Relaxed structures from a DFT study of Ga on In's site at the I1 stacking fault on (0001) in InN (P63mc)

They can include metastable forms and reference structures, such as a clean host or a free molecule. Learned potentials proposed many of the starting structures, and made any amorphous part.

A guest at one site (GaIn107N108), relaxed in r2SCAN:
216
Lattice="10.6427 -6.1446 0 0 12.2892 0 -1.7738 1.0241 25.7689" pbc="T T T"
N 5.321 -3.073 2.166
N 8.867 -3.071 2.161
N 3.547 -0.002 2.163
N 7.095 -0.001 2.168
N 1.773 3.072 2.161
N 5.322 3.073 2.163
N 8.869 3.072 2.166
N -0.003 6.145 2.161
N 3.549 6.145 2.162
N 7.095 6.144 2.168
N 1.773 9.216 2.168
N 0 12.287 2.162
In 7.096 -4.096 2.861
In 1.773 -1.023 2.862
In 5.319 -1.024 2.861
In 8.87 -1.025 2.862
In -0.002 2.047 2.851
In 3.548 2.047 2.852
In 7.094 2.049 2.861
In 1.773 5.122 2.851
In 5.32 5.12 2.862
In 8.87 5.12 2.861
In -0.001 8.191 2.861
In 3.548 8.191 2.861
N 7.098 -4.094 5.033
N 1.773 -1.021 5.035
N 5.318 -1.023 5.033
N 8.872 -1.026 5.035
N -0.002 2.047 5.019
N 3.549 2.047 5.02
N 7.092 2.05 5.033
N 1.773 5.122 5.019
N 5.318 5.118 5.035
N 8.872 5.121 5.033
N -0.001 8.189 5.033
N 3.548 8.189 5.033
In 5.321 -3.073 5.725
In 8.875 -3.076 5.731
In 0 0.007 5.731
In 3.546 0.007 5.731
In 7.095 -0.001 5.721
In 1.773 3.072 5.704
In 5.314 3.069 5.731
In 8.868 3.072 5.725
In 0.006 6.14 5.731
In 3.541 6.14 5.731
In 7.094 6.144 5.721
In 1.773 9.217 5.721
N 5.321 -3.073 7.897
N 8.885 -3.079 7.905
N 0.002 0.017 7.905
N 3.544 0.017 7.905
N 7.095 -0.001 7.891
N 1.773 3.072 7.86
N 5.305 3.066 7.905
N 8.868 3.072 7.897
N 0.013 6.133 7.905
N 3.533 6.133 7.905
N 7.094 6.144 7.891
N 1.773 9.217 7.891
In 7.101 -4.095 8.584
In 1.773 -1.025 8.583
In 5.316 -1.019 8.584
In 8.868 -1.024 8.583
In 7.088 2.049 8.584
In 0.029 2.065 8.616
In 3.518 2.065 8.616
In 1.773 5.086 8.616
In 5.321 5.12 8.583
In 8.873 5.125 8.584
In 0.002 8.186 8.584
In 3.545 8.186 8.584
N 8.865 -1.023 10.749
N 5.324 5.122 10.749
N 1.773 11.261 10.749
N 7.122 -4.086 10.754
N 5.299 -1.006 10.754
N 0.142 2.13 10.801
N 3.404 2.13 10.801
N 7.068 2.058 10.753
N 1.773 4.955 10.801
N 8.891 5.138 10.754
N 0.004 8.164 10.754
N 3.543 8.164 10.754
In 5.321 -3.073 11.436
In 8.916 -3.071 11.44
In 0.025 0.04 11.44
In 3.522 0.04 11.44
In 7.091 0.002 11.442
Ga 1.773 3.072 11.447
In 5.273 3.074 11.44
In 8.868 3.072 11.436
In 0.022 6.102 11.44
In 3.525 6.102 11.44
In 7.098 6.146 11.442
In 1.773 9.212 11.441
N 1.773 3.072 13.442
N 5.321 -3.073 13.61
N 8.873 -3.076 13.611
N -0.001 0.005 13.611
N 3.547 0.005 13.611
N 7.097 -0.002 13.614
N 5.316 3.069 13.611
N 8.868 3.072 13.61
N 0.005 6.141 13.611
N 3.542 6.141 13.611
N 7.092 6.143 13.614
N 1.773 9.219 13.614
In 7.099 -2.052 14.306
In 3.547 -2.043 14.306
In 5.324 1.022 14.309
In 8.873 1.021 14.306
In 1.773 1.052 14.27
In 0.024 4.082 14.27
In 3.523 4.082 14.27
In 7.09 4.093 14.306
In 1.773 7.171 14.309
In 5.316 7.166 14.306
In 8.865 7.166 14.309
In -0.001 10.246 14.306
N 1.773 1.036 16.446
N 0.01 4.089 16.446
N 3.536 4.089 16.446
N 3.547 -2.047 16.475
N 7.096 -2.05 16.476
N 5.321 1.023 16.477
N 8.87 1.022 16.476
N 7.093 4.095 16.475
N 1.773 7.169 16.477
N 5.319 7.167 16.476
N 8.868 7.168 16.477
N -0.001 10.242 16.476
In 5.321 -3.073 17.167
In 8.876 -3.07 17.158
In 0.005 0.005 17.158
In 3.541 0.005 17.158
In 7.095 -0.001 17.168
In 1.773 3.072 17.173
In 5.313 3.074 17.158
In 8.868 3.072 17.167
In 0.001 6.136 17.158
In 3.545 6.136 17.158
In 7.094 6.144 17.168
In 1.773 9.217 17.168
N 5.321 -3.073 19.338
N 8.872 -3.071 19.331
N 0.003 0.001 19.331
N 3.544 0.001 19.33
N 7.094 0 19.338
N 1.773 3.072 19.34
N 5.318 3.073 19.33
N 8.868 3.072 19.338
N 0 6.141 19.331
N 3.547 6.14 19.331
N 7.095 6.144 19.338
N 1.773 9.216 19.338
In 8.87 -5.12 20.026
In 3.547 -2.047 20.029
In 7.096 -2.05 20.029
In 1.773 1.023 20.034
In 5.319 1.025 20.026
In 8.87 1.023 20.029
In -0.001 4.096 20.034
In 3.548 4.096 20.034
In 7.093 4.095 20.029
In 1.773 7.166 20.026
In 5.319 7.167 20.028
In -0.001 10.242 20.028
N 8.869 -5.121 22.199
N 3.547 -2.048 22.2
N 7.095 -2.049 22.2
N 1.774 1.023 22.204
N 5.32 1.024 22.198
N 8.869 1.024 22.2
N 0 4.096 22.204
N 3.547 4.096 22.204
N 7.094 4.095 22.2
N 1.774 7.168 22.199
N 5.32 7.168 22.2
N -0.001 10.241 22.2
In 8.868 -3.074 22.896
In 3.548 -0.001 22.897
In 7.094 0 22.893
In 1.774 3.072 22.897
In 5.322 3.071 22.897
In 8.869 3.072 22.895
In 0 6.145 22.896
In 3.547 6.145 22.896
In 7.094 6.144 22.894
In 1.773 9.217 22.894
In 5.321 9.216 22.895
In -0.001 12.288 22.896
N 8.868 -3.073 25.067
N 3.548 -0.001 25.068
N 7.094 0 25.065
N 1.774 3.071 25.068
N 5.322 3.071 25.068
N 8.869 3.073 25.067
N 0 6.145 25.067
N 3.548 6.145 25.067
N 7.094 6.144 25.066
N 1.773 9.217 25.066
N 5.32 9.216 25.067
N -0.001 12.288 25.067
In 3.547 -2.049 25.763
In 7.094 -2.048 25.759
In 1.773 1.022 25.761
In 5.321 1.023 25.765
In 8.867 1.024 25.759
In -0.001 4.096 25.759
In 3.548 4.097 25.761
In 7.095 4.096 25.763
In 1.774 7.169 25.76
In 5.321 7.168 25.764
In 8.868 7.167 25.76
In 0 10.24 25.764

A guest at one site (GaIn107N108), relaxed in r2SCAN:
216
Lattice="10.6427 -6.1446 0 0 12.2892 0 -1.7738 1.0241 25.7689" pbc="T T T"
N 5.321 -3.073 2.16
N 8.868 -3.072 2.158
N 0 0 2.158
N 3.548 0 2.16
N 7.096 0.001 2.16
N 1.774 3.072 2.158
N 5.323 3.073 2.16
N 8.869 3.072 2.158
N 0 6.144 2.158
N 3.548 6.145 2.158
N 7.095 6.145 2.158
N 1.774 9.216 2.16
In 7.095 -4.096 2.855
In 1.774 -1.024 2.853
In 5.322 -1.024 2.853
In 8.869 -1.024 2.855
In 0 2.048 2.853
In 3.548 2.049 2.853
In 7.096 2.048 2.856
In 1.774 5.121 2.852
In 5.322 5.121 2.855
In 8.869 5.12 2.852
In 0 8.192 2.855
In 3.548 8.192 2.856
N 7.095 -4.096 5.027
N 1.774 -1.024 5.024
N 5.321 -1.023 5.024
N 8.869 -1.023 5.027
N 0 2.049 5.023
N 3.548 2.049 5.023
N 7.097 2.049 5.028
N 1.774 5.12 5.023
N 5.323 5.122 5.027
N 8.87 5.121 5.023
N 0 8.192 5.027
N 3.548 8.192 5.028
In 5.321 -3.07 5.721
In 8.87 -3.072 5.719
In 0.001 0.001 5.718
In 3.547 0.001 5.718
In 7.093 0 5.721
In 1.774 3.072 5.718
In 5.321 3.073 5.719
In 8.87 3.075 5.722
In 0.002 6.143 5.721
In 3.546 6.143 5.721
In 7.098 6.145 5.721
In 1.774 9.218 5.719
N 5.319 -3.066 7.894
N 8.87 -3.072 7.89
N 0.003 0.002 7.887
N 3.545 0.002 7.888
N 7.089 0 7.894
N 1.774 3.07 7.887
N 5.321 3.073 7.89
N 8.872 3.079 7.894
N 0.004 6.14 7.893
N 3.544 6.14 7.894
N 7.102 6.145 7.893
N 1.774 9.218 7.89
In 7.093 -4.093 8.581
In 1.774 -1.022 8.586
In 5.312 -1.018 8.597
In 8.866 -1.023 8.581
In 0.002 2.048 8.586
In 3.547 2.048 8.586
In 7.098 2.051 8.581
In 1.774 5.11 8.597
In 5.325 5.122 8.581
In 8.879 5.127 8.597
In 0.002 8.19 8.581
In 3.547 8.19 8.581
N 7.087 -4.089 10.75
N 8.859 -1.02 10.75
N 7.104 2.056 10.75
N 5.332 5.125 10.75
N 0.002 8.183 10.75
N 3.546 8.183 10.75
N 5.296 -1.009 10.774
N -0.002 2.05 10.754
N 3.55 2.05 10.755
N 1.774 5.092 10.775
N 8.895 5.136 10.775
N 1.774 11.263 10.754
In 8.864 -3.069 11.44
In 7.087 0.008 11.447
In 5.327 3.076 11.44
In 8.88 3.077 11.447
In -0.002 6.134 11.447
In 3.55 6.134 11.447
In 7.104 6.152 11.447
In 1.774 9.211 11.44
In 5.311 9.221 11.447
In 0.028 0.017 11.486
In 3.52 0.016 11.486
In 1.774 3.041 11.486
N 5.296 -3.056 13.624
N 8.863 -3.069 13.613
N 7.068 0.013 13.624
N 5.328 3.076 13.613
N 8.894 3.089 13.624
N 0.002 6.114 13.624
N 3.545 6.114 13.624
N 7.123 6.158 13.624
N 1.774 9.209 13.613
N 0.141 0.081 13.679
N 3.407 0.081 13.679
N 1.774 2.91 13.679
In 8.916 -5.113 14.314
In 3.518 -2.012 14.314
In 7.088 -2.044 14.312
Ga 1.774 1.024 14.325
In 5.275 1.031 14.314
In 8.869 1.024 14.311
In 0.017 4.052 14.314
In 3.531 4.052 14.314
In 7.102 4.1 14.312
In 1.774 7.16 14.312
In 5.321 7.168 14.311
In 0.03 10.277 14.314
N 1.773 1.023 16.314
N 8.873 -5.119 16.479
N 7.092 -2.048 16.479
N 5.316 1.026 16.479
N 8.868 1.023 16.478
N -0.001 4.09 16.479
N 3.547 4.09 16.479
N 7.097 4.097 16.479
N 1.773 7.165 16.479
N 5.321 7.168 16.478
N 0.004 10.243 16.479
N 3.543 10.243 16.479
In 0.024 0.013 17.13
In 3.523 0.013 17.13
In 1.773 3.044 17.13
In 5.316 -3.071 17.166
In 8.865 -3.071 17.17
In 7.09 0.002 17.166
In 5.325 3.073 17.17
In 8.873 3.074 17.166
In 0 6.138 17.166
In 3.547 6.138 17.166
In 7.1 6.146 17.166
In 1.773 9.212 17.17
N 5.32 -3.072 19.336
N 8.868 -3.073 19.338
N 0.01 0.005 19.307
N 3.536 0.005 19.307
N 7.093 0 19.336
N 1.773 3.059 19.307
N 5.322 3.072 19.338
N 8.87 3.072 19.337
N 0 6.142 19.336
N 3.547 6.142 19.336
N 7.097 6.144 19.337
N 1.774 9.215 19.338
In 8.876 -5.124 20.019
In 3.546 -2.042 20.019
In 7.094 -2.049 20.029
In 1.773 1.023 20.034
In 5.314 1.02 20.019
In 8.869 1.023 20.028
In 0.006 4.09 20.019
In 3.541 4.09 20.019
In 7.096 4.096 20.03
In 1.773 7.167 20.029
In 5.321 7.168 20.028
In 0.001 10.247 20.019
N 8.872 -5.123 22.192
N 3.547 -2.046 22.192
N 7.095 -2.049 22.2
N 1.774 1.023 22.201
N 5.318 1.021 22.192
N 8.869 1.023 22.199
N 0.003 4.094 22.192
N 3.544 4.094 22.191
N 7.095 4.095 22.2
N 1.774 7.168 22.2
N 5.321 7.168 22.199
N 0 10.243 22.192
In 5.319 -3.072 22.89
In 8.871 -3.074 22.887
In 3.548 -0.001 22.895
In 7.093 0 22.89
In 1.774 3.072 22.894
In 5.319 3.07 22.887
In 8.871 3.072 22.89
In 0 6.142 22.89
In 3.547 6.141 22.89
In 7.097 6.145 22.89
In 1.774 9.218 22.887
In -0.001 12.288 22.894
N 5.32 -3.072 25.061
N 8.869 -3.073 25.059
N 0 -0.001 25.064
N 3.548 -0.001 25.065
N 7.094 0 25.061
N 1.774 3.072 25.064
N 5.321 3.071 25.06
N 8.87 3.072 25.061
N 0 6.143 25.062
N 3.548 6.143 25.061
N 7.096 6.144 25.062
N 1.774 9.217 25.06
In 8.869 -5.12 25.756
In 7.095 -2.049 25.755
In 1.774 1.024 25.758
In 5.322 1.024 25.758
In 8.869 1.024 25.755
In -0.001 4.096 25.756
In 3.549 4.096 25.758
In 7.095 4.095 25.754
In 1.774 7.168 25.755
In 5.321 7.168 25.755
In 0 10.239 25.758
In 3.547 10.24 25.758

A guest at one site (GaIn107N108), relaxed in r2SCAN:
216
Lattice="10.6427 -6.1446 0 0 12.2892 0 -1.7738 1.0241 25.7689" pbc="T T T"
In 5.322 -3.071 -0.002
In 8.87 -3.074 -0.002
In 0.001 0 0
In 7.094 0 0
In 8.868 3.071 -0.002
In 0.001 6.144 -0.002
In 3.547 6.143 0
In 7.093 6.144 -0.002
In 1.773 9.218 -0.002
N 5.322 -3.069 2.171
N 8.872 -3.075 2.171
N 0.003 0.002 2.173
N 3.547 -0.001 2.158
N 7.092 0.002 2.173
N 1.773 3.073 2.158
N 5.322 3.073 2.158
N 8.866 3.07 2.171
N 0.004 6.143 2.171
N 3.548 6.141 2.173
N 7.091 6.143 2.171
N 1.773 9.221 2.171
In 3.548 2.048 2.843
In 7.095 -4.096 2.863
In 1.78 -1.02 2.869
In 5.315 -1.02 2.868
In 8.869 -1.024 2.858
In 0.007 2.051 2.868
In 7.088 2.051 2.868
In 1.775 5.113 2.868
In 5.321 5.113 2.868
In 8.869 5.12 2.858
In 0 8.193 2.863
In 3.548 8.193 2.858
N 7.096 -4.096 5.035
N 1.788 -1.013 5.043
N 5.308 -1.013 5.043
N 8.87 -1.025 5.028
N 3.548 2.048 5
N 0.017 2.055 5.043
N 7.079 2.055 5.043
N 1.777 5.103 5.043
N 5.319 5.103 5.043
N 8.869 5.12 5.028
N 0.001 8.193 5.035
N 3.548 8.194 5.028
In 5.32 -3.066 5.722
In 8.876 -3.074 5.722
In -0.001 -0.001 5.718
In 7.097 -0.001 5.718
In 8.863 3.071 5.722
In 0.005 6.14 5.722
In 3.548 6.146 5.718
In 7.091 6.14 5.722
In 1.776 9.224 5.722
In 3.548 0.033 5.756
In 1.803 3.056 5.756
In 5.293 3.056 5.756
N 8.897 -3.084 7.892
N 5.318 -3.043 7.892
N 7.102 -0.004 7.884
N 3.548 0.164 7.942
N 1.916 2.991 7.942
N 5.18 2.991 7.942
N 8.842 3.061 7.892
N 0.024 6.127 7.892
N 7.072 6.126 7.892
N 3.548 6.152 7.884
N 1.778 9.247 7.892
N -0.006 12.285 7.884
In 7.096 -4.096 8.571
In 1.792 -0.98 8.574
In 5.305 -0.98 8.574
In 8.876 -1.027 8.577
In 0.047 2.042 8.574
Ga 3.548 2.049 8.587
In 7.049 2.042 8.574
In 1.803 5.084 8.574
In 5.293 5.084 8.574
In 8.864 5.117 8.577
In 0.001 8.193 8.571
In 3.548 8.2 8.577
N 3.548 2.048 10.576
N 7.096 -4.096 10.738
N 1.774 -1.018 10.739
N 5.323 -1.018 10.739
N 8.873 -1.026 10.744
N 0.005 2.045 10.739
N 7.091 2.045 10.739
N 1.78 5.118 10.739
N 5.317 5.118 10.739
N 8.866 5.119 10.744
N 0.001 8.193 10.738
N 3.548 8.197 10.744
In 5.323 -3.066 11.431
In 8.874 -3.077 11.431
In 3.548 0.027 11.393
In 7.099 -0.002 11.437
In 1.797 3.059 11.393
In 5.299 3.059 11.393
In 8.865 3.068 11.431
In 0.007 6.143 11.431
In 3.548 6.148 11.437
In 7.089 6.143 11.431
In 1.773 9.223 11.431
In -0.003 12.287 11.437
N 5.323 -3.068 13.607
N 8.872 -3.076 13.608
N 3.548 0.013 13.576
N 7.098 -0.001 13.611
N 1.786 3.065 13.576
N 5.31 3.065 13.576
N 8.866 3.069 13.607
N 0.004 6.143 13.608
N 3.548 6.147 13.611
N 7.091 6.143 13.608
N 1.773 9.221 13.608
N -0.002 12.288 13.611
In 3.548 -2.036 14.292
In 7.099 -2.05 14.307
In 1.775 1.024 14.298
In 5.321 1.024 14.298
In 8.872 1.021 14.307
In 0.011 4.09 14.293
In 3.548 4.095 14.298
In 7.084 4.09 14.292
In 1.775 7.173 14.307
In 5.32 7.173 14.307
In 8.866 7.166 14.307
In -0.004 10.24 14.307
N 3.547 -2.044 16.466
N 7.096 -2.049 16.477
N 1.774 1.024 16.469
N 5.32 1.024 16.469
N 8.869 1.023 16.477
N 0.004 4.094 16.466
N 3.547 4.095 16.469
N 7.091 4.093 16.466
N 1.774 7.17 16.477
N 5.32 7.17 16.477
N 8.868 7.167 16.477
N -0.002 10.24 16.477
In 5.319 -3.07 17.167
In 8.871 -3.072 17.167
In 0.001 0 17.167
In 3.547 0.001 17.168
In 7.094 0 17.167
In 1.775 3.071 17.168
In 5.32 3.071 17.168
In 8.866 3.072 17.167
In 0.001 6.142 17.167
In 3.547 6.143 17.167
In 7.093 6.141 17.166
In 1.775 9.219 17.166
N 5.32 -3.072 19.338
N 8.869 -3.072 19.338
N 0 0 19.339
N 3.547 0 19.339
N 7.094 0 19.338
N 1.774 3.072 19.339
N 5.321 3.072 19.339
N 8.867 3.072 19.338
N -0.001 6.143 19.338
N 3.547 6.144 19.339
N 7.094 6.143 19.338
N 1.774 9.218 19.338
In 3.547 -2.049 20.035
In 7.094 -2.048 20.032
In 1.773 1.023 20.034
In 5.321 1.023 20.034
In 8.868 1.024 20.032
In 0 4.096 20.034
In 3.547 4.096 20.034
In 7.094 4.096 20.035
In 1.773 7.169 20.031
In 5.321 7.169 20.032
In 8.868 7.168 20.031
In -0.001 10.24 20.032
N 7.094 -2.048 22.204
N 1.773 1.023 22.205
N 5.322 1.023 22.205
N 8.867 1.024 22.204
N -0.001 4.096 22.205
N 3.548 4.096 22.205
N 7.095 4.096 22.206
N 1.773 7.169 22.203
N 5.322 7.169 22.204
N 8.867 7.168 22.203
N -0.001 10.239 22.204
N 3.547 10.24 22.206
In 5.321 -3.073 22.901
In 8.867 -3.074 22.897
In 3.548 -0.001 22.899
In 7.095 -0.001 22.902
In 1.773 3.072 22.897
In 5.322 3.071 22.899
In 8.869 3.072 22.901
In 0 6.145 22.897
In 3.547 6.146 22.897
In 7.095 6.145 22.902
In 1.773 9.216 22.902
In -0.002 12.288 22.897
N 5.321 -3.073 25.073
N 8.867 -3.074 25.068
N 3.549 -0.001 25.069
N 7.095 0 25.075
N 1.774 3.072 25.068
N 5.322 3.071 25.069
N 8.869 3.072 25.073
N 0 6.146 25.068
N 3.547 6.146 25.068
N 7.095 6.144 25.075
N 1.773 9.217 25.075
N -0.002 12.289 25.068
In 1.773 1.022 25.759
In -0.002 4.097 25.758
In 3.548 4.097 25.759

A guest at one site (GaIn107N108), relaxed in r2SCAN:
216
Lattice="10.6427 -6.1446 0 0 12.2892 0 -1.7738 1.0241 25.7689" pbc="T T T"
N 5.322 -3.073 2.154
N 8.869 -3.074 2.155
N 3.548 -0.002 2.158
N 7.094 -0.001 2.152
N 1.774 3.071 2.157
N 5.322 3.071 2.158
N 8.868 3.07 2.154
N 0.001 6.143 2.155
N 3.548 6.143 2.153
N 7.095 6.143 2.154
N 1.774 9.216 2.154
N 0 12.287 2.153
In 8.868 -1.025 2.847
In 0 2.046 2.85
In 1.774 5.12 2.85
In 8.869 5.119 2.848
In 0 8.192 2.848
In 3.548 8.192 2.848
In 7.095 8.191 2.848
In 5.323 -1.026 2.851
In 3.548 2.047 2.851
In 7.096 2.046 2.851
In 5.322 5.12 2.85
In 1.773 11.263 2.85
N 5.323 -1.026 5.022
N 8.868 -1.025 5.019
N 0 2.047 5.021
N 3.548 2.047 5.022
N 7.096 2.046 5.022
N 1.774 5.12 5.021
N 5.323 5.12 5.021
N 8.869 5.119 5.02
N 0 8.192 5.02
N 3.548 8.192 5.02
N 7.095 8.191 5.02
N 1.774 11.263 5.021
In 8.868 -3.073 5.713
In 3.548 -0.002 5.715
In 7.095 -0.001 5.718
In 1.774 3.071 5.715
In 5.322 3.071 5.715
In 8.87 3.071 5.717
In -0.001 6.144 5.713
In 3.548 6.144 5.714
In 7.096 6.144 5.717
In 1.774 9.215 5.717
In 5.322 9.215 5.717
In 0 12.287 5.714
N 5.322 -3.073 7.89
N 8.868 -3.072 7.884
N 3.548 -0.002 7.885
N 7.094 0 7.89
N 1.774 3.072 7.886
N 5.323 3.073 7.885
N 8.869 3.072 7.89
N -0.001 6.144 7.884
N 3.549 6.144 7.885
N 7.097 6.145 7.89
N 1.774 9.214 7.89
N 0.001 12.287 7.885
In 7.097 -4.095 8.584
In 1.774 -1.025 8.581
In 5.32 -1.024 8.585
In 8.87 -1.025 8.581
In -0.001 2.047 8.577
In 3.55 2.047 8.577
In 7.094 2.049 8.584
In 1.774 5.122 8.577
In 5.322 5.12 8.581
In 8.872 5.12 8.585
In 0 8.19 8.584
In 3.549 8.19 8.585
N -0.002 2.047 10.746
N 3.551 2.047 10.747
N 1.774 5.123 10.746
N 7.1 -4.092 10.757
N 1.774 -1.025 10.752
N 5.317 -1.022 10.757
N 8.869 -1.024 10.752
N 7.092 2.052 10.757
N 5.323 5.121 10.752
N 8.875 5.122 10.757
N -0.001 8.187 10.757
N 3.55 8.188 10.757
In 7.094 0.001 11.446
In 1.774 3.073 11.432
In 7.097 6.146 11.446
In 1.774 9.215 11.446
In 5.322 -3.072 11.451
In 8.876 -3.069 11.456
In 0.006 0.004 11.456
In 3.542 0.004 11.456
In 5.316 3.076 11.456
In 8.87 3.072 11.451
In 0.001 6.138 11.456
In 3.548 6.138 11.456
N 5.322 -3.071 13.63
N 8.886 -3.066 13.637
N 0.014 0.012 13.637
N 3.535 0.012 13.637
N 7.097 0 13.622
N 1.774 3.073 13.594
N 5.306 3.079 13.637
N 8.87 3.073 13.63
N 0.004 6.128 13.637
N 3.545 6.128 13.637
N 7.094 6.145 13.622
N 1.774 9.219 13.622
In 8.868 -5.121 14.319
In 3.546 -2.04 14.322
In 7.103 -2.049 14.322
In 5.323 1.024 14.319
In 8.875 1.02 14.322
In 7.089 4.095 14.322
In 1.774 7.171 14.319
In 5.317 7.164 14.322
In 0.002 10.249 14.322
In 1.774 1.058 14.355
In 0.029 4.08 14.355
In 3.519 4.08 14.355
N 7.123 -2.059 16.492
N 3.544 -2.017 16.492
N 5.328 1.021 16.484
N 8.893 1.007 16.492
N 1.774 1.189 16.541
N 0.142 4.015 16.541
N 3.406 4.016 16.541
N 7.068 4.086 16.492
N 1.774 7.177 16.484
N 5.298 7.152 16.492
N 8.863 7.166 16.484
N 0.004 10.272 16.492
In 5.322 -3.071 17.171
In 8.916 -3.078 17.174
In 0.019 0.045 17.174
In 3.53 0.045 17.174
In 7.102 -0.002 17.176
Ga 1.774 3.073 17.186
In 5.275 3.067 17.174
In 8.869 3.073 17.171
In 0.029 6.108 17.174
In 3.519 6.108 17.174
In 7.089 6.142 17.176
In 1.774 9.225 17.176
N 1.774 3.073 19.175
N 5.322 -3.072 19.339
N 8.874 -3.074 19.34
N 0.001 0.006 19.34
N 3.547 0.006 19.34
N 7.098 -0.001 19.343
N 5.317 3.07 19.34
N 8.869 3.073 19.339
N 0.005 6.142 19.34
N 3.543 6.142 19.34
N 7.093 6.143 19.343
N 1.774 9.22 19.343
In 7.1 -2.051 20.028
In 3.548 -2.042 20.028
In 5.324 1.023 20.032
In 8.874 1.022 20.028
In 1.774 1.052 19.992
In 0.024 4.083 19.992
In 3.524 4.083 19.992
In 7.091 4.093 20.028
In 1.774 7.172 20.032
In 5.316 7.166 20.028
In 8.866 7.167 20.032
In 0 10.247 20.028
N 3.548 -2.047 22.198
N 7.097 -2.05 22.198
N 1.774 1.036 22.169
N 5.322 1.023 22.2
N 8.871 1.022 22.198
N 0.011 4.09 22.169
N 3.537 4.09 22.169
N 7.093 4.095 22.198
N 1.774 7.169 22.2
N 5.32 7.167 22.198
N 8.868 7.168 22.2
N 0 10.242 22.198
In 5.321 -3.073 22.89
In 8.876 -3.07 22.881
In 0.006 0.005 22.881
In 3.542 0.005 22.88
In 7.096 -0.001 22.891
In 1.774 3.072 22.896
In 5.314 3.074 22.88
In 8.869 3.072 22.89
In 0.002 6.136 22.881
In 3.546 6.136 22.881
In 7.095 6.144 22.891
In 1.774 9.217 22.891
N 5.321 -3.073 25.061
N 8.872 -3.072 25.054
N 0.003 0.001 25.054
N 3.545 0.001 25.053
N 7.095 -0.001 25.061
N 1.774 3.071 25.063
N 5.318 3.073 25.053
N 8.869 3.071 25.061
N 0 6.14 25.054
N 3.548 6.14 25.054
N 7.096 6.143 25.061
N 1.774 9.215 25.061
In -1.772 1.024 25.749
In 5.319 1.024 25.749
In 1.774 7.165 25.749
In 7.097 -2.05 25.752
In 3.548 -2.047 25.751
In 1.774 1.022 25.757
In 0 4.095 25.756
In 3.548 4.095 25.757
In 7.093 4.094 25.751
In -1.772 7.167 25.752
In 5.32 7.166 25.751
In 0 10.242 25.751
